Relaxed point defects in CaBi2Se4 (R-3m)

Each is one defect in a periodic cell, named by the atoms that it adds and removes. Nearby atoms may have rearranged, and its site needn't be the most stable one. Unless it was free, the lattice is the bulk crystal's, which may come from another functional.

One Se vacancy (Bi14Ca7Se27, charge +2), relaxed in r2SCAN+rVV10:
48
Lattice="-10.3974 3.6018 0 -2.0795 10.8053 0 0 -4.8024 -13.2242" pbc="T T T"
Se -8.303 0.025 -11.514
Se -4.165 0.006 -11.48
Se -2.073 3.581 -11.511
Se -4.186 7.21 -11.504
Se -10.38 3.494 -11.434
Se -6.169 3.671 -11.443
Se -8.42 7.257 -11.437
Bi -4.33 4.702 -9.669
Bi -10.228 8.322 -9.66
Bi -10.403 1.421 -9.633
Bi -6.272 1.106 -9.54
Bi -2.153 1.288 -9.535
Bi -6.14 8.435 -9.528
Bi -8.309 4.824 -9.4
Se -2.039 -1.131 -8.001
Se -8.34 2.424 -7.982
Se -4.207 2.426 -8.015
Se -6.201 6.008 -7.986
Se -10.385 6.061 -7.989
Se -8.297 9.575 -8.008
Se -4.173 -0.023 -5.23
Se -10.405 3.581 -5.216
Se -6.25 3.566 -5.22
Se -2.084 3.602 -5.24
Se -8.311 7.18 -5.218
Se -4.14 7.178 -5.242
Se -10.433 10.76 -5.244
Bi -6.254 1.187 -3.693
Bi -2.082 1.188 -3.698
Bi -8.32 4.797 -3.683
Bi -4.157 4.792 -3.693
Bi -10.399 8.384 -3.682
Bi -6.219 8.391 -3.692
Bi -2.069 8.391 -3.684
Se -8.309 2.398 -1.689
Se -4.189 2.397 -1.709
Se -10.398 5.991 -1.695
Se -6.218 6.023 -1.705
Se -2.064 5.968 -1.699
Se -8.309 9.596 -1.652
Se -4.154 9.608 -1.691
Ca -8.31 7.168 -0.062
Ca -10.42 10.812 -0.061
Ca -6.212 10.824 -0.055
Ca -10.393 3.603 -0.01
Ca -6.243 3.647 -0.039
Ca -2.113 3.57 -0.037
Ca -4.123 7.187 -0.04

One Se vacancy (Bi14Ca7Se27, charge -2), loosely relaxed in r2SCAN+rVV10:
48
Lattice="-10.3974 3.6018 0 -2.0795 10.8053 0 0 -4.8024 -13.2242" pbc="T T T"
Ca -2.078 -1.158 -13.193
Ca -8.428 2.406 -13.173
Ca -4.173 2.415 -13.208
Ca -10.391 6.026 -13.2
Ca -6.278 -1.198 -13.133
Se -4.258 7.216 -11.725
Se -4.17 0.037 -11.58
Se -6.326 3.539 -11.607
Se -2.082 3.632 -11.601
Se -10.431 3.668 -11.567
Se -8.264 7.184 -11.646
Se -8.527 0.013 -11.37
Bi -4.02 5.03 -9.698
Bi -8.28 4.779 -9.582
Bi -6.126 8.474 -9.552
Bi -2.024 1.152 -9.53
Bi -6.183 1.394 -9.47
Bi -10.311 8.44 -9.419
Bi -12.202 10.822 -8.991
Se -4.057 2.599 -8.068
Se -6.15 6.082 -8.081
Se -2.088 -1.138 -8.014
Se -8.172 2.547 -7.989
Se -10.369 5.971 -7.97
Se -8.217 9.675 -8.011
Se -4.144 7.18 -5.253
Se -10.443 10.788 -5.26
Se -4.205 -0.001 -5.219
Se -10.426 3.594 -5.224
Se -6.25 3.606 -5.215
Se -2.14 3.619 -5.231
Se -8.346 7.185 -5.235
Bi -6.259 1.225 -3.675
Bi -2.105 1.206 -3.69
Bi -8.331 4.796 -3.665
Bi -10.426 8.41 -3.695
Bi -6.267 8.399 -3.703
Bi -2.103 8.398 -3.689
Bi -4.188 4.804 -3.641
Se -8.343 9.571 -1.778
Se -4.178 9.591 -1.766
Se -8.33 2.444 -1.707
Se -4.198 2.429 -1.739
Se -10.426 6.007 -1.74
Se -6.297 6.004 -1.67
Se -2.085 6.023 -1.738
Ca -6.28 10.778 -0.049
Ca -2.139 10.808 -0.007

One Se vacancy (Bi14Ca7Se27, charge +1, atomic moments summing to 0.6 μB), relaxed in r2SCAN+rVV10:
48
Lattice="-10.3974 3.6018 0 -2.0795 10.8053 0 0 -4.8024 -13.2242" pbc="T T T"
Se -8.315 0.019 -11.536
Se -4.163 0.008 -11.508
Se -2.074 3.58 -11.535
Se -6.172 3.662 -11.463
Se -8.419 7.245 -11.453
Se -4.178 7.206 -11.529
Se -10.388 3.495 -11.448
Bi -10.394 1.264 -9.597
Bi -4.148 4.801 -9.605
Bi -10.388 8.411 -9.598
Bi -6.249 1.176 -9.549
Bi -2.111 1.245 -9.538
Bi -8.301 4.828 -9.478
Bi -6.202 8.423 -9.54
Se -2.045 -1.175 -8.024
Se -8.343 2.413 -8.014
Se -4.168 2.443 -8.026
Se -6.186 6.015 -8.016
Se -10.389 6.063 -8.015
Se -8.328 9.604 -8.029
Se -4.169 -0.025 -5.225
Se -10.406 3.58 -5.209
Se -6.25 3.57 -5.218
Se -2.088 3.602 -5.234
Se -8.317 7.175 -5.214
Se -4.14 7.174 -5.232
Se -10.432 10.767 -5.23
Bi -6.249 1.189 -3.688
Bi -2.082 1.191 -3.686
Bi -8.317 4.794 -3.672
Bi -4.158 4.788 -3.682
Bi -10.401 8.385 -3.676
Bi -6.222 8.389 -3.687
Bi -2.074 8.391 -3.672
Se -8.307 2.384 -1.689
Se -4.179 2.397 -1.707
Se -10.39 5.996 -1.696
Se -6.227 6.011 -1.705
Se -2.071 5.977 -1.697
Se -8.312 9.595 -1.678
Se -4.168 9.613 -1.694
Ca -10.394 3.601 -0.016
Ca -6.241 3.624 -0.021
Ca -2.101 3.58 -0.023
Ca -8.296 7.192 -0.026
Ca -4.146 7.196 -0.025
Ca -10.408 10.787 -0.029
Ca -6.244 10.824 -0.018

One Se vacancy (Bi14Ca7Se27, charge -1, atomic moments summing to 0.7 μB), relaxed in r2SCAN+rVV10:
48
Lattice="-10.3974 3.6018 0 -2.0795 10.8053 0 0 -4.8024 -13.2242" pbc="T T T"
Ca -6.229 -1.222 -13.198
Ca -2.077 -1.188 -13.205
Ca -8.363 2.403 -13.214
Ca -4.175 2.406 -13.197
Ca -10.39 6.016 -13.191
Ca -6.238 5.979 -13.211
Se -6.302 3.566 -11.569
Se -4.139 7.206 -11.571
Se -8.354 -0.014 -11.542
Se -4.162 0.005 -11.548
Se -10.424 3.631 -11.544
Se -2.093 3.609 -11.535
Se -8.275 7.182 -11.55
Bi -2.019 1.209 -9.555
Bi -8.344 4.808 -9.608
Bi -6.225 8.417 -9.552
Bi -10.359 0.805 -9.451
Bi -6.193 1.307 -9.546
Bi -4.049 4.983 -9.475
Bi -10.461 8.627 -9.458
Se -2.021 -1.241 -8.052
Se -8.337 2.384 -8.062
Se -4.111 2.507 -8.029
Se -6.246 6.033 -8.035
Se -10.395 6.07 -8.036
Se -8.27 9.675 -8.027
Se -4.17 -0.028 -5.226
Se -10.409 3.577 -5.22
Se -6.255 3.579 -5.215
Se -2.102 3.608 -5.225
Se -8.337 7.176 -5.214
Se -4.147 7.162 -5.224
Se -10.43 10.767 -5.225
Bi -6.243 1.19 -3.678
Bi -2.083 1.194 -3.685
Bi -8.325 4.789 -3.665
Bi -4.166 4.792 -3.652
Bi -10.408 8.395 -3.663
Bi -6.245 8.388 -3.679
Bi -2.086 8.391 -3.669
Se -8.301 2.396 -1.709
Se -4.155 2.386 -1.708
Se -10.413 5.982 -1.711
Se -6.254 5.993 -1.694
Se -2.081 6.005 -1.706
Se -8.318 9.595 -1.728
Se -4.167 9.594 -1.724
Ca -2.085 10.772 -0.015

One Bi vacancy (Bi13Ca7Se28, charge -3), relaxed in r2SCAN+rVV10:
48
Lattice="-10.3974 3.6018 0 -2.0795 10.8053 0 0 -4.8024 -13.2242" pbc="T T T"
Ca -6.245 -1.2 -13.191
Ca -8.32 2.397 -13.19
Ca -6.237 6 -13.202
Ca -12.47 9.61 -13.184
Ca -2.093 -1.157 -13.137
Ca -4.118 2.391 -13.141
Ca -10.434 5.975 -13.137
Se -8.315 0.003 -11.616
Se -4.216 -0.006 -11.58
Se -10.363 3.57 -11.575
Se -6.22 3.608 -11.59
Se -2.073 3.653 -11.567
Se -8.329 7.179 -11.592
Se -4.18 7.228 -11.586
Bi -6.151 1.248 -9.552
Bi -10.471 1.267 -9.552
Bi -10.41 8.326 -9.553
Bi -4.154 4.684 -9.516
Bi -8.435 4.869 -9.516
Bi -6.127 8.485 -9.518
Se -6.233 6.036 -8.057
Se -2.042 -1.214 -8.048
Se -8.361 2.439 -8.038
Se -4.211 2.429 -8.026
Se -2.057 5.97 -8.039
Se -10.354 6.076 -8.019
Se -8.277 9.671 -8.036
Se -4.164 -0.019 -5.22
Se -10.406 3.577 -5.209
Se -6.267 3.592 -5.199
Se -2.088 3.565 -5.217
Se -8.32 7.179 -5.208
Se -4.17 7.161 -5.206
Se -10.409 10.786 -5.212
Bi -6.234 1.193 -3.661
Bi -2.083 1.187 -3.657
Bi -4.167 4.796 -3.66
Bi -10.398 8.377 -3.667
Bi -6.242 8.398 -3.656
Bi -2.082 8.393 -3.661
Bi -8.319 4.788 -3.645
Se -8.314 2.377 -1.725
Se -4.146 2.387 -1.716
Se -10.42 6.014 -1.723
Se -6.213 6.013 -1.725
Se -2.071 5.996 -1.717
Se -8.314 9.607 -1.723
Se -4.149 9.593 -1.713

One Bi vacancy (Bi13Ca7Se28, charge -2, atomic moments summing to 0.6 μB), relaxed in r2SCAN+rVV10:
48
Lattice="-10.3974 3.6018 0 -2.0795 10.8053 0 0 -4.8024 -13.2242" pbc="T T T"
Ca -6.238 -1.199 -13.186
Ca -8.316 2.395 -13.193
Ca -6.239 6 -13.205
Ca -12.467 9.611 -13.183
Ca -2.091 -1.158 -13.137
Ca -4.117 2.391 -13.144
Ca -10.435 5.977 -13.133
Se -8.313 0.003 -11.593
Se -4.21 -0.001 -11.555
Se -10.357 3.564 -11.559
Se -6.22 3.608 -11.573
Se -8.331 7.176 -11.571
Se -4.182 7.226 -11.566
Se -2.081 3.658 -11.544
Bi -6.169 1.234 -9.556
Bi -10.426 8.321 -9.551
Bi -10.479 1.26 -9.548
Bi -4.177 4.698 -9.509
Bi -8.451 4.858 -9.514
Bi -6.145 8.489 -9.513
Se -2.053 -1.221 -8.038
Se -8.374 2.427 -8.027
Se -4.259 2.449 -7.989
Se -6.251 6.038 -8.044
Se -2.074 5.968 -8.028
Se -10.365 6.072 -8.003
Se -8.291 9.669 -8.021
Se -4.154 -0.014 -5.236
Se -10.389 3.575 -5.225
Se -6.238 3.585 -5.228
Se -2.072 3.572 -5.232
Se -8.308 7.181 -5.231
Se -4.158 7.168 -5.224
Se -10.395 10.789 -5.224
Bi -6.223 1.193 -3.666
Bi -2.07 1.191 -3.671
Bi -8.304 4.789 -3.666
Bi -4.15 4.8 -3.673
Bi -10.386 8.384 -3.673
Bi -6.228 8.4 -3.674
Bi -2.069 8.396 -3.669
Se -8.312 2.38 -1.731
Se -4.139 2.388 -1.726
Se -10.414 6.008 -1.732
Se -6.214 6.01 -1.737
Se -2.069 5.993 -1.724
Se -8.316 9.604 -1.731
Se -4.147 9.596 -1.719

One interstitial Se atom (Bi14Ca7Se29, charge -2), loosely relaxed in r2SCAN+rVV10:
50
Lattice="-10.3974 3.6018 0 -2.0795 10.8053 0 0 -4.8024 -13.2242" pbc="T T T"
Ca -2.121 -1.187 -13.183
Ca -8.286 2.411 -13.191
Ca -4.166 2.417 -13.198
Ca -10.342 5.92 -13.22
Ca -2.072 5.961 -13.159
Se -4.333 -0.029 -11.686
Se -1.956 3.464 -11.658
Se -6.198 3.795 -11.677
Se -8.357 0.013 -11.557
Se -10.384 3.536 -11.559
Se -8.326 7.224 -11.64
Se -4.123 7.243 -11.543
Bi -2.267 0.99 -9.689
Bi -6.304 1.472 -9.729
Bi -3.892 4.736 -9.701
Bi -10.399 1.205 -9.556
Bi -8.348 4.984 -9.422
Bi -6.367 8.3 -9.378
Bi -10.227 8.378 -9.404
Se -6.232 -0.593 -8.11
Se -4.14 2.418 -8.145
Se -10.866 5.711 -8.114
Se -5.771 5.701 -8.126
Se -2.124 -1.28 -7.967
Se -8.331 2.514 -8.039
Se -1.974 6.016 -8.002
Se -8.315 7.237 -7.799
Se -4.156 -0.033 -5.192
Se -10.382 3.583 -5.188
Se -6.275 3.572 -5.194
Se -2.064 3.602 -5.193
Se -4.19 7.192 -5.201
Se -10.406 10.743 -5.175
Se -8.339 7.167 -4.834
Bi -6.233 1.182 -3.682
Bi -2.068 1.199 -3.666
Bi -4.159 4.795 -3.686
Bi -2.087 8.393 -3.669
Bi -8.322 4.72 -3.524
Bi -10.455 8.419 -3.51
Bi -6.184 8.415 -3.544
Se -4.152 2.435 -1.752
Se -8.346 2.312 -1.699
Se -10.417 5.975 -1.657
Se -6.222 5.998 -1.698
Se -2.125 6.006 -1.689
Se -8.274 9.608 -1.695
Se -4.112 9.641 -1.699
Ca -6.313 3.576 -0.031
Ca -6.209 10.915 -0.014

One interstitial Ca atom (Bi14Ca8Se28, charge +2), relaxed in r2SCAN+rVV10:
50
Lattice="-10.3974 3.6018 0 -2.0795 10.8053 0 0 -4.8024 -13.2242" pbc="T T T"
Ca -8.332 2.392 -13.183
Se -4.154 0.038 -11.581
Se -8.361 7.187 -11.571
Se -4.127 7.207 -11.58
Se -8.309 -0.008 -11.509
Se -10.427 3.599 -11.516
Se -6.239 3.617 -11.529
Se -2.078 3.619 -11.525
Bi -6.24 8.413 -9.955
Bi -10.323 1.153 -9.59
Bi -6.225 1.316 -9.6
Bi -2.096 1.266 -9.574
Bi -8.407 4.768 -9.606
Bi -4.106 4.799 -9.585
Bi -10.43 8.376 -9.56
Se -2.066 -1.187 -8.17
Se -6.248 6.024 -8.194
Se -8.295 9.645 -8.18
Se -8.305 2.426 -8.021
Se -4.148 2.453 -8.003
Se -10.406 6.01 -8.004
Se -2.063 6.014 -8.001
Ca -6.237 8.407 -6.616
Se -10.386 3.599 -5.227
Se -6.247 3.553 -5.227
Se -2.089 3.58 -5.209
Se -10.413 10.799 -5.23
Se -8.329 7.193 -5.059
Se -4.179 7.168 -5.051
Se -4.149 -0.015 -5.036
Bi -8.299 4.74 -3.655
Bi -2.044 8.437 -3.669
Bi -6.291 1.207 -3.645
Bi -1.988 1.238 -3.625
Bi -4.171 4.691 -3.63
Bi -10.47 8.458 -3.641
Bi -6.234 8.401 -3.278
Se -8.317 2.388 -1.704
Se -4.156 2.389 -1.701
Se -10.365 6.011 -1.714
Se -6.241 5.971 -1.65
Se -2.088 6.016 -1.722
Se -8.347 9.606 -1.65
Se -4.115 9.626 -1.66
Ca -10.354 3.626 -0.004
Ca -6.243 3.589 -0.001
Ca -2.063 3.616 -0.047
Ca -4.153 7.222 -0.005
Ca -10.44 10.785 -0.003
Ca -6.238 10.807 -0.003

One interstitial Bi atom (Bi15Ca7Se28, charge +5), loosely relaxed in r2SCAN+rVV10:
50
Lattice="-10.3974 3.6018 0 -2.0795 10.8053 0 0 -4.8024 -13.2242" pbc="T T T"
Se -4.15 -0.013 -11.664
Se -8.313 7.182 -11.697
Se -4.148 7.206 -11.724
Se -8.322 -0.005 -11.577
Se -6.215 3.542 -11.598
Se -10.446 3.589 -11.619
Se -2.016 3.668 -11.569
Bi -6.077 8.296 -10.198
Bi -8.466 4.848 -9.754
Bi -10.265 1.17 -9.7
Bi -2.125 1.247 -9.704
Bi -4.123 4.732 -9.666
Bi -6.284 1.401 -9.611
Bi -10.529 8.388 -9.55
Se -2.065 -1.199 -8.295
Se -6.258 6.004 -8.302
Se -8.346 2.524 -8.125
Se -4.16 2.455 -8.073
Se -10.451 5.99 -8.096
Se -2.145 6.004 -8.094
Se -8.913 10.012 -7.573
Bi -6.418 8.537 -6.829
Se -10.185 10.663 -5.612
Se -6.199 3.518 -5.368
Se -10.37 3.622 -5.375
Se -2.051 3.592 -5.351
Se -4.293 7.225 -5.267
Se -8.275 7.144 -5.164
Se -4.068 -0.053 -5.124
Bi -2.211 8.524 -3.856
Bi -6.202 1.199 -3.778
Bi -1.904 1.309 -3.76
Bi -8.217 4.63 -3.755
Bi -4.151 4.696 -3.767
Bi -10.433 8.391 -3.754
Bi -6.269 8.328 -3.359
Se -8.316 2.349 -1.901
Se -4.164 2.376 -1.889
Se -10.356 6.032 -1.872
Se -2.066 6.028 -1.902
Se -3.97 9.537 -1.872
Se -6.218 5.942 -1.769
Se -8.327 9.579 -1.78
Ca -2.072 3.656 -0.203
Ca -10.283 3.614 -0.14
Ca -6.248 3.576 -0.099
Ca -4.101 7.162 -0.093
Ca -10.42 10.771 -0.12
Ca -6.248 10.765 -0.148
Ca -8.323 7.181 -0.046

One interstitial Bi atom (Bi15Ca7Se28, charge +3), relaxed in r2SCAN+rVV10:
50
Lattice="-10.3974 3.6018 0 -2.0795 10.8053 0 0 -4.8024 -13.2242" pbc="T T T"
Ca -6.244 -1.212 -13.222
Ca -8.333 2.391 -13.175
Se -4.155 0.043 -11.591
Se -8.369 7.185 -11.581
Se -4.121 7.205 -11.591
Se -8.315 -0.007 -11.498
Se -10.43 3.597 -11.509
Se -6.232 3.614 -11.516
Se -2.083 3.619 -11.506
Bi -6.239 8.416 -10.024
Bi -10.295 1.117 -9.597
Bi -2.116 1.287 -9.573
Bi -6.214 1.357 -9.607
Bi -8.456 4.751 -9.62
Bi -4.084 4.813 -9.585
Bi -10.444 8.346 -9.56
Se -2.073 -1.194 -8.185
Se -6.263 6.032 -8.22
Se -8.287 9.639 -8.208
Se -8.307 2.426 -8.025
Se -4.151 2.474 -7.996
Se -10.423 5.996 -7.996
Se -2.046 6.005 -7.988
Bi -6.237 8.404 -6.615
Se -6.244 3.534 -5.235
Se -10.368 3.613 -5.233
Se -2.089 3.581 -5.206
Se -10.429 10.807 -5.241
Se -4.134 -0.026 -5.01
Se -8.322 7.202 -5.045
Se -4.187 7.173 -5.023
Bi -8.277 4.722 -3.658
Bi -2.032 8.467 -3.671
Bi -6.312 1.195 -3.645
Bi -1.94 1.256 -3.611
Bi -4.182 4.649 -3.623
Bi -10.498 8.49 -3.634
Bi -6.234 8.397 -3.206
Se -8.314 2.389 -1.724
Se -4.164 2.393 -1.715
Se -10.362 6.012 -1.722
Se -2.081 6.015 -1.734
Se -6.24 5.965 -1.639
Se -8.354 9.608 -1.638
Se -4.107 9.629 -1.649
Ca -2.062 3.616 -0.056
Ca -10.35 3.632 -0.004
Ca -4.151 7.22 -0.008
Ca -10.444 10.78 -0.001
Ca -6.237 10.808 -0.002

One interstitial Bi atom (Bi15Ca7Se28, charge +2, atomic moments summing to 0.7 μB), relaxed in r2SCAN+rVV10:
50
Lattice="-10.3974 3.6018 0 -2.0795 10.8053 0 0 -4.8024 -13.2242" pbc="T T T"
Ca -8.326 2.399 -13.198
Se -4.158 0.022 -11.566
Se -8.348 7.199 -11.556
Se -4.144 7.203 -11.558
Se -8.316 -0.004 -11.531
Se -10.424 3.587 -11.527
Se -6.25 3.625 -11.537
Se -2.079 3.613 -11.537
Bi -6.24 8.417 -9.895
Bi -10.296 1.133 -9.599
Bi -6.233 1.337 -9.614
Bi -2.094 1.292 -9.583
Bi -8.435 4.754 -9.613
Bi -4.099 4.784 -9.591
Bi -10.451 8.376 -9.573
Se -2.012 -1.156 -8.164
Se -6.255 5.936 -8.183
Se -8.371 9.698 -8.175
Se -8.306 2.419 -8.026
Se -4.144 2.442 -8.004
Se -10.415 6.026 -8.004
Se -2.072 6.006 -8.001
Bi -6.237 8.406 -6.616
Se -10.377 3.584 -5.226
Se -6.252 3.565 -5.226
Se -2.089 3.588 -5.205
Se -10.403 10.806 -5.229
Se -4.103 7.116 -5.055
Se -8.383 7.164 -5.067
Se -4.141 0.072 -5.047
Bi -2.024 8.436 -3.657
Bi -6.297 1.223 -3.639
Bi -1.96 1.253 -3.617
Bi -8.302 4.716 -3.647
Bi -4.162 4.671 -3.618
Bi -10.496 8.476 -3.632
Bi -6.235 8.396 -3.336
Se -8.316 2.394 -1.693
Se -4.146 2.383 -1.694
Se -10.369 6.022 -1.703
Se -6.236 5.986 -1.665
Se -2.08 6.01 -1.7
Se -8.33 9.61 -1.672
Se -4.128 9.613 -1.674
Ca -10.377 3.633 -0.007
Ca -6.233 3.595 -0.003
Ca -2.069 3.608 -0.032
Ca -4.162 7.215 -0.003
Ca -10.416 10.777 0.001
Ca -6.237 10.808 -0.003

Se in place of one Ca atom (Bi14Ca6Se29, charge -2), loosely relaxed in r2SCAN+rVV10:
49
Lattice="-10.3974 3.6018 0 -2.0795 10.8053 0 0 -4.8024 -13.2242" pbc="T T T"
Ca -4.074 2.581 -13.185
Se -2.793 5.137 -11.937
Se -10.39 3.598 -11.573
Se -8.269 7.225 -11.592
Se -4.196 0.048 -11.537
Se -8.249 0.067 -11.483
Se -1.711 2.985 -11.548
Se -6.289 3.618 -11.519
Se -2.253 -3.349 -11.429
Bi -6.322 1.207 -9.667
Bi -10.41 1.21 -9.626
Bi -8.376 4.84 -9.583
Bi -10.435 8.413 -9.637
Bi -4.221 4.893 -9.506
Bi -6.328 8.422 -9.542
Bi -2.121 1.1 -9.41
Se -8.349 2.478 -8.058
Se -2.045 6.04 -8.054
Se -4.132 2.46 -8.031
Se -10.421 6.05 -8.017
Se -6.41 6.094 -7.969
Se -8.472 9.659 -8.048
Se -2.082 -1.337 -7.946
Se -4.125 0 -5.283
Se -4.092 7.144 -5.262
Se -10.378 3.621 -5.218
Se -6.247 3.633 -5.217
Se -2.08 3.612 -5.218
Se -8.402 7.144 -5.236
Se -10.369 10.84 -5.231
Bi -2.078 1.186 -3.686
Bi -6.277 1.254 -3.676
Bi -4.129 4.827 -3.671
Bi -6.14 8.449 -3.731
Bi -2.017 8.422 -3.693
Bi -8.324 4.843 -3.64
Bi -10.374 8.32 -3.649
Se -4.226 9.581 -1.924
Se -8.26 2.373 -1.777
Se -10.413 6.058 -1.755
Se -8.157 9.562 -1.76
Se -4.134 2.409 -1.696
Se -6.17 6.047 -1.689
Se -2.08 6.054 -1.74
Ca -10.197 10.757 -0.222
Ca -6.254 3.634 -0.03
Ca -2.085 3.673 -0.042
Ca -8.315 7.167 -0.036
Ca -6.086 10.805 -0.009

Se in place of one Ca atom (Bi14Ca6Se29, charge -4), loosely relaxed in r2SCAN+rVV10:
49
Lattice="-10.3974 3.6018 0 -2.0795 10.8053 0 0 -4.8024 -13.2242" pbc="T T T"
Ca -6.572 -1.198 -13.223
Ca -4.141 2.405 -13.169
Se -10.409 3.531 -11.567
Se -8.365 7.202 -11.559
Se -4.215 -0.04 -11.507
Se -6.282 3.54 -11.513
Se -2.014 3.532 -11.479
Se -4.254 7.23 -11.461
Se -8.075 0.096 -11.121
Bi -10.422 1.189 -9.574
Bi -2.088 1.277 -9.635
Bi -4.126 4.746 -9.631
Bi -8.301 4.781 -9.611
Bi -6.165 8.348 -9.627
Bi -10.354 8.411 -9.501
Bi -6.258 1.117 -9.367
Se -6.2 5.936 -8.068
Se -2.072 -1.263 -8.037
Se -8.386 2.517 -7.996
Se -3.965 2.51 -7.986
Se -10.363 5.955 -8.024
Se -2.081 6.009 -8.025
Se -8.318 9.548 -7.872
Se -10.504 11.236 -5.389
Se -2.255 3.423 -5.261
Se -3.946 -0.179 -5.243
Se -8.28 6.986 -5.182
Se -4.143 7.08 -5.163
Se -6.331 3.684 -5.063
Se -10.445 3.643 -4.996
Bi -10.413 8.408 -4.261
Bi -6.269 1.198 -3.815
Bi -4.207 4.747 -3.614
Bi -6.231 8.387 -3.591
Bi -2.103 8.38 -3.584
Bi -2.144 1.139 -3.529
Bi -8.591 4.756 -3.119
Se -10.556 6.716 -2.169
Se -10.136 12.828 -1.933
Se -8.278 9.534 -1.734
Se -4.263 9.522 -1.693
Se -4.269 2.389 -1.59
Se -6.188 5.99 -1.61
Se -2.133 6.028 -1.643
Se -9.65 4.338 -0.503
Ca -8.468 6.971 -0.068
Ca -10.389 10.7 -0.051
Ca -2.102 3.531 -0.038
Ca -6.273 10.747 -0.014

Se in place of one Bi atom (Bi13Ca7Se29, charge +1), loosely relaxed in r2SCAN+rVV10:
49
Lattice="-10.3974 3.6018 0 -2.0795 10.8053 0 0 -4.8024 -13.2242" pbc="T T T"
Ca -2.068 -1.197 -13.21
Ca -4.161 2.39 -13.21
Ca -10.41 6.004 -13.203
Se -8.33 0.004 -11.463
Se -4.161 0.003 -11.49
Se -10.398 3.609 -11.48
Se -6.271 3.619 -11.492
Se -2.095 3.605 -11.482
Se -8.305 7.238 -11.492
Se -4.152 7.179 -11.492
Bi -6.186 1.13 -9.592
Bi -10.346 1.297 -9.589
Bi -8.28 4.744 -9.603
Bi -4.122 4.887 -9.601
Bi -10.5 8.42 -9.594
Bi -6.323 8.419 -9.608
Se -2.071 1.221 -9.325
Se -2.071 -0.899 -8.072
Se -3.917 2.292 -8.072
Se -10.612 5.898 -8.064
Se -8.259 2.415 -8.027
Se -6.234 6.033 -8.038
Se -2.09 6.079 -8.029
Se -8.348 9.594 -8.028
Se -4.173 -0.037 -5.192
Se -10.399 3.566 -5.195
Se -6.204 3.556 -5.241
Se -2.091 3.584 -5.191
Se -8.368 7.151 -5.234
Se -4.17 7.218 -5.231
Se -10.405 10.774 -5.197
Bi -6.238 1.182 -3.666
Bi -2.078 1.181 -3.662
Bi -8.312 4.776 -3.684
Bi -4.154 4.794 -3.681
Bi -10.405 8.391 -3.658
Bi -6.253 8.382 -3.681
Bi -2.081 8.39 -3.659
Se -8.308 2.388 -1.683
Se -4.141 2.413 -1.698
Se -10.384 5.975 -1.694
Se -6.243 5.998 -1.693
Se -2.078 5.992 -1.677
Se -8.327 9.606 -1.689
Se -4.177 9.579 -1.7
Ca -6.225 3.61 -0.016
Ca -8.329 7.212 -0.013
Ca -6.243 10.811 -0.018
Ca -2.087 10.78 -0.019

Ca in place of one Se atom (Bi14Ca8Se27, charge +2), loosely relaxed in r2SCAN+rVV10:
49
Lattice="-10.3974 3.6018 0 -2.0795 10.8053 0 0 -4.8024 -13.2242" pbc="T T T"
Ca -6.239 -1.188 -13.215
Ca -2.094 -1.191 -13.217
Ca -4.183 2.387 -13.213
Ca -6.253 6.006 -13.204
Se -8.329 0.013 -11.556
Se -2.079 3.593 -11.559
Se -4.168 7.218 -11.556
Se -4.166 0.007 -11.522
Se -10.397 3.596 -11.51
Se -6.255 3.616 -11.528
Se -8.359 7.198 -11.5
Bi -4.074 4.856 -9.663
Bi -10.399 8.439 -9.684
Bi -10.391 1.154 -9.648
Bi -6.227 1.226 -9.548
Bi -2.069 1.221 -9.545
Bi -8.295 4.803 -9.536
Bi -6.222 8.42 -9.526
Se -8.365 9.622 -8.05
Se -2.026 -1.217 -8.044
Se -8.367 2.377 -8.047
Se -4.129 2.494 -8.05
Se -6.154 6.011 -8.047
Se -10.389 6.087 -8.05
Ca -2.122 5.971 -6.82
Se -4.175 -0.023 -5.232
Se -10.406 3.552 -5.218
Se -6.238 3.601 -5.23
Se -2.114 3.616 -5.19
Se -8.364 7.187 -5.226
Se -4.142 7.171 -5.185
Se -10.455 10.755 -5.199
Bi -6.153 1.287 -3.655
Bi -8.326 4.798 -3.681
Bi -6.377 8.437 -3.653
Bi -2.06 1.051 -3.643
Bi -4.213 4.804 -3.588
Bi -10.407 8.347 -3.602
Bi -2.059 8.418 -3.598
Se -8.298 2.389 -1.714
Se -4.197 2.371 -1.734
Se -10.414 5.992 -1.716
Se -6.251 6.013 -1.717
Se -2.089 5.996 -1.696
Se -8.289 9.593 -1.743
Se -4.18 9.638 -1.729
Ca -10.389 3.606 -0.02
Ca -8.325 7.203 -0.005
Ca -10.4 10.795 -0.013

Ca in place of one Se atom (Bi14Ca8Se27, charge +4), relaxed in r2SCAN+rVV10:
49
Lattice="-10.3974 3.6018 0 -2.0795 10.8053 0 0 -4.8024 -13.2242" pbc="T T T"
Se -8.28 0.038 -11.517
Se -4.168 0.01 -11.488
Se -10.363 3.54 -11.482
Se -2.074 3.569 -11.544
Se -6.219 3.665 -11.488
Se -8.391 7.224 -11.485
Se -4.199 7.233 -11.531
Bi -4.357 4.681 -9.773
Bi -10.4 1.478 -9.714
Bi -10.186 8.305 -9.744
Bi -6.268 1.107 -9.54
Bi -2.146 1.299 -9.543
Bi -6.132 8.439 -9.532
Bi -8.308 4.83 -9.376
Se -2.018 -1.159 -8.016
Se -8.358 2.407 -7.994
Se -4.176 2.481 -8.034
Se -6.157 6.003 -8.005
Se -10.401 6.101 -7.998
Se -8.336 9.575 -8.028
Ca -2.129 5.952 -6.687
Se -4.179 -0.02 -5.232
Se -10.408 3.544 -5.222
Se -6.232 3.596 -5.225
Se -2.106 3.58 -5.186
Se -8.353 7.19 -5.222
Se -4.158 7.188 -5.188
Se -10.444 10.752 -5.211
Bi -2.062 1.034 -3.657
Bi -6.161 1.289 -3.668
Bi -8.333 4.797 -3.706
Bi -6.375 8.443 -3.665
Bi -4.204 4.81 -3.613
Bi -10.414 8.339 -3.618
Bi -2.045 8.41 -3.614
Se -4.225 2.377 -1.752
Se -8.312 2.399 -1.715
Se -10.415 5.989 -1.717
Se -6.223 6.023 -1.733
Se -2.074 5.973 -1.702
Se -8.285 9.574 -1.711
Se -4.153 9.639 -1.729
Ca -8.32 7.152 -0.077
Ca -10.42 10.818 -0.082
Ca -6.216 10.825 -0.052
Ca -10.383 3.617 -0.001
Ca -2.122 3.584 -0.038
Ca -6.248 3.651 -0.032
Ca -4.139 7.177 -0.036
